Relaxed structures from a DFT study of an adatom of P on free-standing monolayer 2H-WSe2

They can include metastable forms and reference structures, such as a clean host or a free molecule. Learned potentials proposed many of the starting structures, and made any amorphous part.

A slab (PSe72W36, net moment 3 μB), relaxed in HSE06:
109
Lattice="19.7233 0 0 -9.8616 17.0809 0 0 0 19" pbc="T T F"
Se -0.001 1.897 6.117
Se 3.287 1.897 6.115
Se 6.575 1.898 6.114
Se 9.862 1.898 6.114
Se 13.149 1.897 6.115
Se 16.436 1.897 6.117
Se -1.643 4.743 6.116
Se 1.643 4.744 6.115
Se 4.931 4.744 6.114
Se 8.218 4.745 6.114
Se 11.506 4.744 6.114
Se 14.793 4.744 6.115
Se -3.287 7.591 6.115
Se 0 7.591 6.114
Se 3.287 7.591 6.114
Se 6.575 7.592 6.114
Se 9.862 7.591 6.114
Se 13.149 7.591 6.114
Se -4.931 10.438 6.114
Se -1.644 10.438 6.114
Se 1.644 10.438 6.114
Se 4.931 10.438 6.114
Se 8.218 10.439 6.114
Se 11.505 10.439 6.114
Se -6.575 13.286 6.115
Se -3.287 13.285 6.114
Se 0 13.285 6.114
Se 3.288 13.285 6.115
Se 6.574 13.285 6.115
Se 9.862 13.286 6.115
Se -8.219 16.132 6.116
Se -4.931 16.132 6.115
Se -1.643 16.132 6.114
Se 1.644 16.132 6.115
Se 4.931 16.132 6.116
Se 8.218 16.132 6.117
W 0 0 7.779
W 3.287 0 7.777
W 6.575 0 7.776
W 9.862 0 7.776
W 13.149 0 7.777
W 16.436 0 7.779
W -1.644 2.846 7.779
W 1.644 2.847 7.776
W 4.931 2.847 7.775
W 8.218 2.847 7.775
W 11.505 2.847 7.776
W 14.792 2.847 7.777
W -3.287 5.693 7.777
W 0 5.693 7.776
W 3.287 5.694 7.775
W 6.574 5.694 7.775
W 9.862 5.694 7.775
W 13.149 5.693 7.776
W -4.931 8.54 7.776
W -1.643 8.54 7.776
W 1.644 8.54 7.775
W 4.931 8.54 7.775
W 8.218 8.54 7.775
W 11.506 8.54 7.776
W -6.574 11.387 7.776
W -3.287 11.387 7.776
W 0 11.387 7.775
W 3.287 11.387 7.775
W 6.574 11.387 7.776
W 9.862 11.387 7.776
W -8.218 14.234 7.777
W -4.931 14.234 7.776
W -1.644 14.234 7.776
W 1.644 14.234 7.776
W 4.931 14.234 7.777
W 8.218 14.234 7.777
Se 0.001 1.899 9.439
Se 3.288 1.898 9.438
Se 6.575 1.898 9.437
Se 9.861 1.898 9.437
Se 13.148 1.898 9.438
Se 16.435 1.898 9.439
Se -1.643 4.745 9.439
Se 1.644 4.745 9.437
Se 4.931 4.745 9.437
Se 8.218 4.745 9.437
Se 11.505 4.745 9.437
Se 14.792 4.745 9.438
Se -3.287 7.592 9.437
Se 0.001 7.592 9.437
Se 3.288 7.592 9.437
Se 6.574 7.591 9.436
Se 9.862 7.591 9.437
Se 13.149 7.591 9.437
Se -4.931 10.438 9.437
Se -1.644 10.438 9.437
Se 1.644 10.438 9.437
Se 4.931 10.438 9.437
Se 8.218 10.438 9.437
Se 11.506 10.438 9.437
Se -6.574 13.285 9.438
Se -3.287 13.285 9.437
Se 0 13.285 9.437
Se 3.287 13.284 9.438
Se 6.574 13.284 9.438
Se 9.862 13.285 9.438
Se -8.217 16.132 9.439
Se -4.93 16.132 9.438
Se -1.644 16.132 9.437
Se 1.643 16.131 9.438
Se 4.93 16.131 9.44
Se 8.218 16.131 9.44
P 18.076 0.952 12.886

A slab (PSe72W36, charge +2, net moment 1 μB), relaxed in HSE06:
109
Lattice="19.7233 0 0 -9.8616 17.0809 0 0 0 19" pbc="T T F"
Se 6.574 1.896 6.748
Se 9.861 1.901 6.749
Se 4.931 4.746 6.748
Se 8.221 4.745 6.746
Se 11.504 4.742 6.748
Se -3.288 7.588 6.749
Se 3.29 7.591 6.748
Se 6.574 7.589 6.749
Se 9.86 7.592 6.747
Se 13.152 7.591 6.748
Se -4.933 10.44 6.749
Se -1.641 10.438 6.748
Se -3.289 13.283 6.75
Se 0.001 13.288 6.75
Se -1.641 16.132 6.748
Se 0.004 1.904 6.76
Se 3.29 1.898 6.76
Se 13.151 1.898 6.757
Se 16.429 1.901 6.758
Se -1.641 4.738 6.762
Se 1.645 4.743 6.752
Se 14.789 4.746 6.754
Se -0.001 7.591 6.751
Se 1.645 10.437 6.751
Se 4.931 10.438 6.752
Se 8.22 10.438 6.758
Se 11.503 10.434 6.754
Se -6.578 13.288 6.763
Se 3.295 13.288 6.76
Se 6.573 13.276 6.761
Se 9.862 13.279 6.758
Se -8.212 16.132 6.758
Se -4.93 16.135 6.752
Se 1.642 16.131 6.754
Se 4.923 16.136 6.76
Se 8.22 16.132 6.829
W 0.057 0.033 8.438
W 6.578 -0.001 8.414
W 9.86 0.004 8.414
W 13.139 0.001 8.424
W 16.384 0.03 8.438
W 8.214 2.848 8.411
W 11.504 2.846 8.415
W 18.076 2.839 8.43
W 1.647 2.853 8.424
W 4.938 2.852 8.415
W 14.791 2.853 8.424
W -3.288 5.693 8.417
W 0.007 5.696 8.417
W 3.286 5.694 8.414
W 6.578 5.689 8.411
W 9.863 5.696 8.411
W 13.142 5.695 8.414
W -4.928 8.543 8.413
W -1.648 8.54 8.413
W 1.647 8.537 8.413
W 4.932 8.54 8.414
W 8.217 8.536 8.415
W 11.506 8.533 8.414
W -3.286 11.384 8.413
W 0.002 11.39 8.413
W 3.287 11.385 8.417
W 6.571 11.377 8.424
W 9.868 11.386 8.424
W 13.146 11.382 8.417
W -4.925 14.24 8.417
W -1.646 14.235 8.413
W 1.644 14.232 8.417
W 4.937 14.24 8.43
W 8.218 14.171 8.438
W 11.497 14.236 8.43
W -6.57 17.077 8.424
Se 8.221 16.132 10.007
Se 0.012 1.926 10.101
Se 3.301 1.904 10.082
Se 6.578 1.897 10.078
Se 9.857 1.902 10.077
Se 13.14 1.904 10.085
Se 16.422 1.923 10.103
Se 4.933 4.749 10.078
Se 8.221 4.745 10.076
Se 11.501 4.745 10.078
Se -1.641 4.752 10.081
Se 1.649 4.753 10.084
Se 14.785 4.756 10.081
Se -3.288 7.592 10.079
Se -0.001 7.596 10.077
Se 3.29 7.591 10.078
Se 6.574 7.585 10.077
Se 9.861 7.589 10.078
Se 13.152 7.592 10.077
Se -4.929 10.438 10.079
Se -1.641 10.438 10.076
Se 1.641 10.435 10.077
Se 4.924 10.429 10.083
Se 8.22 10.426 10.083
Se 11.51 10.425 10.082
Se -6.566 13.282 10.08
Se -3.285 13.281 10.078
Se -0.003 13.286 10.078
Se 3.283 13.281 10.083
Se 6.557 13.258 10.1
Se 9.878 13.262 10.104
Se -8.189 16.127 10.103
Se -4.919 16.134 10.084
Se -1.641 16.132 10.078
Se 1.631 16.13 10.082
Se 4.9 16.132 10.101
P 8.227 16.129 12.254

A slab (PSe72W36, charge -1), relaxed in r2SCAN+rVV10:
109
Lattice="19.7951 0 0 -9.8975 17.143 0 0 0 19" pbc="T T F"
Se 0.002 1.922 6.776
Se 3.296 1.903 6.807
Se 6.599 1.903 6.809
Se 9.898 1.903 6.809
Se 13.201 1.903 6.807
Se 16.495 1.922 6.775
Se -1.649 4.761 6.813
Se 1.649 4.767 6.807
Se 4.948 4.763 6.809
Se 8.248 4.762 6.811
Se 11.549 4.763 6.809
Se 14.847 4.767 6.806
Se -3.297 7.621 6.814
Se -0.001 7.621 6.814
Se 3.297 7.621 6.814
Se 6.598 7.62 6.809
Se 9.899 7.62 6.809
Se 13.199 7.621 6.814
Se -4.946 10.477 6.814
Se -1.649 10.476 6.818
Se 1.648 10.476 6.814
Se 4.945 10.475 6.807
Se 8.248 10.481 6.807
Se 11.552 10.475 6.807
Se -6.599 13.334 6.814
Se -3.298 13.331 6.814
Se -0.001 13.331 6.814
Se 3.3 13.334 6.814
Se 6.584 13.324 6.776
Se 9.912 13.324 6.776
Se -8.232 16.183 6.776
Se -4.945 16.187 6.806
Se -1.649 16.188 6.814
Se 1.646 16.187 6.806
Se 4.933 16.183 6.775
Se 8.248 16.191 6.814
W 0.038 0.022 8.434
W 16.458 0.022 8.434
W 8.248 14.242 8.434
W 6.596 -0.001 8.474
W 9.9 -0.001 8.474
W 18.146 2.838 8.462
W 1.637 2.858 8.464
W 4.948 2.857 8.47
W 8.248 2.856 8.473
W 11.548 2.857 8.47
W 14.86 2.858 8.464
W -3.301 5.715 8.475
W 0.003 5.715 8.475
W 3.298 5.713 8.475
W 6.597 5.715 8.474
W 9.899 5.715 8.474
W 13.199 5.713 8.475
W -4.946 8.573 8.479
W -1.649 8.57 8.481
W 1.648 8.573 8.479
W 4.95 8.574 8.475
W 8.248 8.573 8.471
W 11.547 8.574 8.475
W -6.599 11.426 8.475
W -3.3 11.429 8.481
W 0.001 11.429 8.481
W 3.3 11.426 8.475
W 6.591 11.44 8.464
W 9.905 11.441 8.464
W -4.946 14.288 8.475
W -1.649 14.283 8.479
W 1.648 14.288 8.475
W 4.966 14.296 8.462
W 11.53 14.296 8.462
W -6.604 17.131 8.464
W 3.305 17.131 8.464
Se -0.003 1.884 10.135
Se 3.29 1.899 10.126
Se 6.596 1.905 10.137
Se 9.901 1.905 10.137
Se 13.207 1.899 10.126
Se 16.5 1.884 10.135
Se -1.649 4.745 10.13
Se 1.647 4.754 10.138
Se 4.948 4.759 10.137
Se 8.248 4.762 10.137
Se 11.549 4.759 10.138
Se 14.849 4.754 10.138
Se -3.299 7.616 10.145
Se 0 7.616 10.145
Se 3.301 7.618 10.14
Se 6.6 7.622 10.138
Se 9.896 7.622 10.138
Se 13.196 7.618 10.14
Se -4.951 10.478 10.145
Se -1.649 10.476 10.145
Se 1.653 10.478 10.145
Se 4.955 10.482 10.138
Se 8.248 10.488 10.127
Se 11.542 10.482 10.138
Se -6.613 13.342 10.13
Se -3.302 13.335 10.144
Se 0.003 13.335 10.144
Se 3.315 13.342 10.13
Se 6.615 13.348 10.136
Se 9.881 13.348 10.136
Se -8.268 16.198 10.136
Se -4.956 16.192 10.138
Se -1.649 16.192 10.139
Se 1.658 16.192 10.138
Se 4.969 16.198 10.135
Se 8.248 16.19 10.115
P 8.246 16.188 12.225

A slab (PSe72W36, charge -1, net moment 2 μB), relaxed in r2SCAN+rVV10:
109
Lattice="19.7951 0 0 -9.8975 17.143 0 0 0 19" pbc="T T F"
Se -0.002 1.897 6.716
Se 3.299 1.904 6.718
Se 6.598 1.902 6.719
Se 9.897 1.902 6.719
Se 13.194 1.904 6.717
Se 16.496 1.895 6.719
Se -1.65 4.753 6.722
Se 1.646 4.758 6.719
Se 4.948 4.76 6.719
Se 8.247 4.76 6.718
Se 11.547 4.76 6.719
Se 14.849 4.759 6.718
Se -3.299 7.618 6.72
Se -0.001 7.618 6.72
Se 3.297 7.618 6.718
Se 6.598 7.618 6.716
Se 9.897 7.618 6.716
Se 13.198 7.617 6.719
Se -4.949 10.477 6.72
Se -1.65 10.475 6.72
Se 1.649 10.477 6.72
Se 4.947 10.476 6.718
Se 8.248 10.476 6.715
Se 11.548 10.476 6.717
Se -6.604 13.338 6.719
Se -3.3 13.332 6.72
Se 0 13.333 6.721
Se 3.304 13.338 6.72
Se 6.595 13.333 6.705
Se 9.899 13.332 6.706
Se -8.26 16.198 6.729
Se -4.95 16.186 6.718
Se -1.65 16.188 6.721
Se 1.65 16.186 6.718
Se 4.961 16.2 6.731
Se 8.25 16.183 6.671
W 3.31 0.005 8.384
W 13.183 0.008 8.385
W 18.145 2.846 8.386
W 1.653 2.854 8.383
W 4.948 2.854 8.383
W 8.247 2.856 8.383
W 11.547 2.855 8.383
W 14.838 2.856 8.383
W -3.3 5.713 8.384
W -0.001 5.712 8.384
W 3.296 5.713 8.382
W 6.6 5.714 8.382
W 9.895 5.715 8.382
W 13.2 5.713 8.383
W -4.949 8.571 8.383
W -1.65 8.571 8.384
W 1.649 8.571 8.383
W 4.949 8.569 8.381
W 8.248 8.57 8.38
W 11.546 8.569 8.381
W -6.6 11.432 8.383
W -3.298 11.428 8.385
W -0.002 11.428 8.385
W 3.3 11.432 8.383
W 6.601 11.43 8.379
W 9.896 11.429 8.378
W -4.952 14.283 8.385
W -1.65 14.283 8.385
W 1.651 14.283 8.385
W 4.96 14.283 8.382
W 8.246 14.295 8.36
W 11.536 14.284 8.382
W -3.302 17.14 8.384
W 0.003 17.139 8.384
W 6.652 17.132 8.386
W 9.849 17.137 8.384
Se 3.3 1.904 10.049
Se 6.597 1.904 10.048
Se 9.897 1.904 10.048
Se -1.65 4.753 10.048
Se 1.647 4.758 10.048
Se 4.949 4.76 10.046
Se 8.247 4.761 10.047
Se 11.546 4.761 10.046
Se 14.848 4.759 10.049
Se -3.3 7.618 10.049
Se 0 7.618 10.049
Se 3.299 7.618 10.047
Se 6.6 7.619 10.047
Se 9.895 7.62 10.047
Se 13.196 7.618 10.046
Se -4.951 10.477 10.048
Se -1.65 10.475 10.05
Se 1.651 10.477 10.048
Se 4.952 10.478 10.044
Se 8.248 10.477 10.044
Se 11.544 10.478 10.045
Se -6.609 13.337 10.048
Se 3.309 13.337 10.048
Se 6.61 13.337 10.049
Se 9.885 13.338 10.047
Se -8.256 16.196 10.044
Se -1.65 16.19 10.048
Se 4.956 16.197 10.044
Se -0.002 1.901 10.057
Se 13.194 1.906 10.051
Se 16.495 1.901 10.055
Se -3.301 13.332 10.05
Se 0.001 13.332 10.05
Se -4.95 16.187 10.052
Se 1.65 16.187 10.053
Se 8.25 16.171 10.096
P 8.266 16.179 12.329

A slab (PSe72W36, charge -1, net moment 4 μB), relaxed in r2SCAN+rVV10:
109
Lattice="19.7951 0 0 -9.8975 17.143 0 0 0 19" pbc="T T F"
Se 0 1.902 6.333
Se 3.3 1.901 6.334
Se 6.599 1.901 6.333
Se 9.898 1.901 6.333
Se 13.197 1.901 6.334
Se 16.497 1.901 6.333
Se -1.649 4.758 6.333
Se 1.651 4.759 6.333
Se 4.949 4.759 6.333
Se 8.248 4.758 6.333
Se 11.548 4.759 6.333
Se 14.846 4.759 6.333
Se -3.298 7.616 6.333
Se 0 7.616 6.333
Se 3.3 7.615 6.333
Se 6.599 7.616 6.334
Se 9.898 7.616 6.334
Se 13.197 7.615 6.333
Se -4.949 10.473 6.334
Se -1.649 10.472 6.333
Se 1.651 10.473 6.334
Se 4.949 10.473 6.333
Se 8.248 10.472 6.333
Se 11.548 10.473 6.333
Se -6.598 13.329 6.333
Se -3.298 13.33 6.333
Se 0 13.33 6.333
Se 3.3 13.33 6.333
Se 6.599 13.33 6.334
Se 9.897 13.33 6.334
Se -8.247 16.187 6.333
Se -4.949 16.187 6.334
Se -1.649 16.186 6.333
Se 1.65 16.187 6.334
Se 4.949 16.188 6.333
Se 8.248 16.186 6.334
W -1.649 2.853 7.996
W 1.65 2.854 7.996
W 4.949 2.854 7.996
W 8.248 2.853 7.996
W 11.547 2.854 7.996
W 14.847 2.854 7.996
W -3.298 5.711 7.996
W 0 5.711 7.996
W 3.3 5.711 7.996
W 6.599 5.711 7.996
W 9.898 5.711 7.996
W 13.197 5.711 7.996
W -4.948 8.568 7.996
W -1.649 8.568 7.996
W 1.65 8.568 7.996
W 4.949 8.568 7.996
W 8.249 8.568 7.996
W 11.548 8.568 7.996
W -3.299 11.425 7.996
W 0 11.425 7.995
W 3.3 11.425 7.996
W 6.599 11.424 7.995
W 9.898 11.424 7.995
W 13.197 11.425 7.996
W -8.246 14.283 7.995
W -4.948 14.282 7.996
W -1.649 14.282 7.996
W 1.65 14.282 7.996
W 4.948 14.283 7.995
W 8.248 14.283 7.997
W -9.896 17.14 7.995
W -6.598 17.14 7.996
W -3.298 17.139 7.996
W 0 17.139 7.996
W 3.3 17.14 7.996
W 6.598 17.14 7.995
Se 0 1.902 9.658
Se 3.3 1.901 9.658
Se 6.599 1.901 9.658
Se 9.898 1.901 9.658
Se 13.197 1.901 9.658
Se 16.496 1.902 9.658
Se -1.649 4.758 9.658
Se 1.651 4.759 9.658
Se 4.949 4.759 9.658
Se 8.248 4.758 9.658
Se 11.548 4.759 9.658
Se 14.846 4.759 9.658
Se -3.298 7.616 9.658
Se 0 7.616 9.658
Se 3.3 7.615 9.658
Se 6.599 7.616 9.658
Se 9.898 7.616 9.658
Se 13.197 7.615 9.658
Se -4.949 10.473 9.658
Se -1.649 10.472 9.658
Se 1.651 10.473 9.658
Se 4.949 10.473 9.658
Se 8.248 10.472 9.659
Se 11.548 10.473 9.658
Se -6.598 13.33 9.658
Se -3.298 13.33 9.658
Se 0 13.33 9.658
Se 3.299 13.329 9.658
Se 6.598 13.329 9.656
Se 9.899 13.329 9.656
Se -8.247 16.188 9.659
Se -4.948 16.187 9.658
Se -1.649 16.186 9.658
Se 1.65 16.187 9.658
Se 4.949 16.188 9.659
Se 8.248 16.188 9.656
P 8.242 14.293 12.667

A slab (PSe72W36, charge -1), relaxed in HSE06:
109
Lattice="19.7233 0 0 -9.8616 17.0809 0 0 0 19" pbc="T T F"
Se 0.001 1.915 6.781
Se 3.284 1.896 6.812
Se 6.574 1.896 6.816
Se 9.861 1.896 6.816
Se 13.152 1.896 6.812
Se 16.435 1.916 6.781
Se -1.643 4.744 6.818
Se 1.643 4.749 6.813
Se 4.93 4.745 6.816
Se 8.218 4.745 6.818
Se 11.506 4.745 6.816
Se 14.793 4.75 6.812
Se -3.286 7.593 6.82
Se -0.001 7.593 6.82
Se 3.285 7.593 6.821
Se 6.573 7.592 6.816
Se 9.863 7.592 6.816
Se 13.151 7.593 6.82
Se -4.928 10.438 6.82
Se -1.643 10.438 6.825
Se 1.641 10.438 6.82
Se 4.926 10.437 6.813
Se 8.218 10.442 6.813
Se 11.51 10.436 6.813
Se -6.574 13.285 6.818
Se -3.286 13.283 6.82
Se -0.001 13.283 6.82
Se 3.287 13.285 6.818
Se 6.56 13.275 6.781
Se 9.876 13.275 6.781
Se -8.202 16.124 6.781
Se -4.927 16.129 6.813
Se -1.644 16.129 6.821
Se 1.639 16.128 6.813
Se 4.915 16.124 6.781
Se 8.218 16.132 6.812
W 0.034 0.019 8.434
W 16.402 0.02 8.434
W 8.218 14.195 8.435
W 6.572 -0.001 8.478
W 9.864 -0.001 8.478
W 1.631 2.846 8.466
W 4.93 2.846 8.474
W 8.218 2.845 8.477
W 11.506 2.846 8.474
W 14.805 2.847 8.465
W 18.079 2.828 8.463
W -3.289 5.694 8.477
W 0.002 5.694 8.477
W 3.286 5.692 8.478
W 6.573 5.694 8.477
W 9.863 5.694 8.477
W 13.15 5.692 8.478
W -4.929 8.541 8.482
W -1.643 8.539 8.484
W 1.642 8.542 8.482
W 4.932 8.542 8.478
W 8.218 8.542 8.474
W 11.505 8.542 8.478
W -6.575 11.385 8.478
W -3.288 11.388 8.484
W 0.001 11.388 8.484
W 3.288 11.385 8.478
W 6.568 11.398 8.466
W 9.868 11.398 8.466
W -4.929 14.236 8.477
W -1.644 14.231 8.482
W 1.642 14.235 8.478
W 4.947 14.243 8.463
W 11.49 14.243 8.463
W -6.581 17.07 8.466
W 3.293 17.069 8.466
Se -0.005 1.874 10.132
Se 3.277 1.891 10.126
Se 6.571 1.898 10.138
Se 9.865 1.898 10.137
Se 13.159 1.892 10.125
Se 16.441 1.874 10.132
Se -1.644 4.726 10.128
Se 1.641 4.736 10.137
Se 4.929 4.742 10.137
Se 8.218 4.745 10.137
Se 11.507 4.742 10.137
Se 14.795 4.736 10.136
Se -3.287 7.587 10.143
Se 0 7.587 10.144
Se 3.289 7.591 10.139
Se 6.576 7.594 10.138
Se 9.86 7.595 10.137
Se 13.148 7.591 10.139
Se -4.934 10.44 10.144
Se -1.644 10.438 10.144
Se 1.647 10.44 10.144
Se 4.937 10.445 10.137
Se 11.5 10.445 10.136
Se 8.218 10.451 10.126
Se -6.59 13.294 10.129
Se -3.291 13.287 10.144
Se 0.003 13.287 10.144
Se 3.303 13.294 10.129
Se 6.593 13.301 10.132
Se 9.844 13.301 10.132
Se -8.241 16.139 10.132
Se -4.94 16.133 10.136
Se -1.644 16.133 10.139
Se 1.652 16.133 10.136
Se 4.954 16.139 10.132
Se 8.218 16.132 10.113
P 8.218 16.133 12.219

A slab (PSe72W36, charge -2, net moment 1 μB), relaxed in r2SCAN+rVV10:
109
Lattice="19.7951 0 0 -9.8975 17.143 0 0 0 19" pbc="T T F"
Se 0 1.917 6.773
Se 3.295 1.9 6.801
Se 6.598 1.902 6.802
Se 9.898 1.902 6.802
Se 13.202 1.9 6.801
Se 16.497 1.918 6.773
Se -1.649 4.758 6.805
Se 1.65 4.765 6.8
Se 4.948 4.761 6.799
Se 8.249 4.762 6.803
Se 11.549 4.762 6.799
Se 14.847 4.765 6.8
Se -3.298 7.619 6.807
Se 0 7.619 6.807
Se 3.298 7.619 6.806
Se 6.599 7.621 6.801
Se 9.898 7.621 6.801
Se 13.199 7.619 6.806
Se -4.947 10.477 6.804
Se -1.649 10.476 6.811
Se 1.649 10.477 6.804
Se 4.946 10.476 6.8
Se 8.249 10.481 6.797
Se 11.551 10.476 6.8
Se -6.601 13.334 6.806
Se -3.298 13.332 6.807
Se 0 13.332 6.807
Se 3.303 13.334 6.806
Se 6.586 13.326 6.773
Se 9.911 13.326 6.773
Se -8.235 16.183 6.77
Se -4.947 16.188 6.801
Se -1.649 16.187 6.803
Se 1.649 16.188 6.801
Se 4.937 16.184 6.77
Se 8.249 16.19 6.817
W 0.042 0.019 8.434
W 16.455 0.019 8.433
W 8.249 14.242 8.433
W 18.146 2.838 8.455
W 1.635 2.855 8.456
W 4.947 2.858 8.46
W 8.248 2.855 8.462
W 11.549 2.858 8.46
W 14.862 2.855 8.456
W -3.299 5.712 8.465
W 0.001 5.711 8.465
W 3.301 5.711 8.464
W 6.594 5.714 8.462
W 9.903 5.714 8.462
W 13.196 5.711 8.464
W -4.948 8.575 8.468
W -1.649 8.569 8.47
W 1.65 8.575 8.468
W 4.95 8.573 8.464
W 8.248 8.577 8.46
W 11.547 8.573 8.464
W -6.596 11.426 8.465
W -3.304 11.428 8.47
W 0.006 11.428 8.47
W 3.299 11.426 8.465
W 6.596 11.438 8.455
W 9.901 11.438 8.455
W -4.948 14.286 8.465
W -1.649 14.287 8.468
W 1.65 14.286 8.465
W 4.965 14.3 8.455
W 11.532 14.3 8.455
W -6.609 17.129 8.456
W -3.297 17.14 8.464
W -0.001 17.14 8.464
W 3.311 17.129 8.456
Se -0.003 1.886 10.127
Se 3.291 1.898 10.115
Se 6.596 1.904 10.123
Se 9.901 1.904 10.123
Se 13.206 1.898 10.114
Se 16.5 1.886 10.127
Se -1.649 4.745 10.12
Se 1.649 4.755 10.125
Se 4.948 4.759 10.126
Se 8.248 4.762 10.122
Se 11.549 4.759 10.126
Se 14.848 4.755 10.125
Se -3.299 7.615 10.13
Se 0.001 7.615 10.13
Se 3.301 7.617 10.126
Se 6.602 7.622 10.123
Se 9.895 7.622 10.123
Se 13.196 7.617 10.126
Se -4.952 10.477 10.133
Se -1.649 10.476 10.13
Se 1.654 10.477 10.133
Se 4.954 10.482 10.124
Se 8.248 10.486 10.118
Se 11.543 10.482 10.124
Se -6.613 13.34 10.12
Se -3.301 13.335 10.131
Se 0.003 13.335 10.131
Se 3.315 13.341 10.119
Se 6.613 13.345 10.127
Se 9.884 13.345 10.126
Se -8.265 16.197 10.131
Se -4.956 16.192 10.124
Se -1.649 16.191 10.129
Se 1.658 16.192 10.125
Se 4.967 16.197 10.131
Se 8.249 16.19 10.112
P 8.248 16.187 12.23

A slab (PSe72W36, charge -2, net moment 1 μB), relaxed in r2SCAN+rVV10:
109
Lattice="19.7951 0 0 -9.8975 17.143 0 0 0 19" pbc="T T F"
Se 0.001 1.905 6.816
Se 3.311 1.897 6.772
Se 6.601 1.901 6.797
Se 9.899 1.902 6.803
Se 13.196 1.901 6.797
Se 16.487 1.896 6.772
Se -1.648 4.775 6.77
Se 1.65 4.775 6.77
Se 4.944 4.758 6.796
Se 8.248 4.759 6.797
Se 11.55 4.759 6.797
Se 14.854 4.758 6.797
Se -3.295 7.62 6.798
Se 0.001 7.614 6.804
Se 3.298 7.62 6.798
Se 6.598 7.617 6.798
Se 9.899 7.618 6.799
Se 13.2 7.617 6.797
Se -4.945 10.476 6.801
Se -1.647 10.475 6.802
Se 1.65 10.475 6.802
Se 4.948 10.476 6.801
Se 8.248 10.477 6.797
Se 11.55 10.476 6.797
Se -6.594 13.332 6.798
Se -3.296 13.332 6.803
Se 0.002 13.333 6.807
Se 3.299 13.332 6.803
Se 6.597 13.332 6.798
Se 9.899 13.339 6.799
Se -8.236 16.184 6.77
Se -4.951 16.192 6.804
Se -1.649 16.188 6.802
Se 1.652 16.188 6.802
Se 4.954 16.192 6.804
Se 8.238 16.184 6.77
W 1.688 2.88 8.433
W 18.11 2.881 8.432
W 9.899 17.098 8.433
W 3.281 0.006 8.453
W 6.601 0 8.462
W 13.197 0.001 8.462
W 16.516 0.007 8.454
W 4.943 2.847 8.454
W 14.856 2.846 8.453
W 8.247 2.857 8.461
W 11.551 2.857 8.461
W -3.284 5.71 8.453
W 0 5.692 8.454
W 3.288 5.71 8.454
W 6.597 5.711 8.457
W 9.899 5.71 8.459
W 13.201 5.711 8.457
W -4.947 8.571 8.461
W -1.648 8.571 8.462
W 1.651 8.571 8.463
W 4.949 8.57 8.461
W 8.247 8.572 8.459
W 11.551 8.572 8.459
W -6.597 11.427 8.46
W -3.297 11.426 8.465
W 0.001 11.424 8.467
W 3.299 11.426 8.465
W 6.6 11.428 8.461
W 9.899 11.427 8.457
W -8.24 14.3 8.454
W -4.948 14.285 8.462
W -1.651 14.287 8.466
W 1.653 14.287 8.466
W 4.951 14.284 8.462
W 8.242 14.3 8.454
W 0.001 17.139 8.465
Se 0.001 1.905 10.112
Se 3.283 1.909 10.125
Se 6.593 1.905 10.122
Se 9.899 1.906 10.122
Se 13.205 1.905 10.122
Se 16.515 1.91 10.125
Se -1.646 4.743 10.128
Se 1.648 4.743 10.128
Se 4.942 4.756 10.114
Se 8.246 4.761 10.121
Se 11.552 4.761 10.121
Se 14.857 4.756 10.113
Se -3.295 7.61 10.121
Se 0.001 7.602 10.118
Se 3.298 7.611 10.121
Se 6.599 7.615 10.12
Se 9.899 7.618 10.119
Se 13.199 7.615 10.12
Se -4.949 10.475 10.124
Se -1.649 10.472 10.128
Se 1.651 10.472 10.128
Se 4.952 10.475 10.124
Se 8.25 10.477 10.121
Se 11.547 10.477 10.121
Se -6.602 13.337 10.121
Se -3.3 13.333 10.127
Se 0.001 13.333 10.126
Se 3.303 13.333 10.127
Se 6.605 13.336 10.122
Se 9.899 13.343 10.111
Se -8.261 16.201 10.128
Se -4.961 16.198 10.117
Se -1.652 16.191 10.128
Se 1.654 16.191 10.128
Se 4.964 16.198 10.117
Se 8.264 16.201 10.128
P 0.001 1.91 12.23
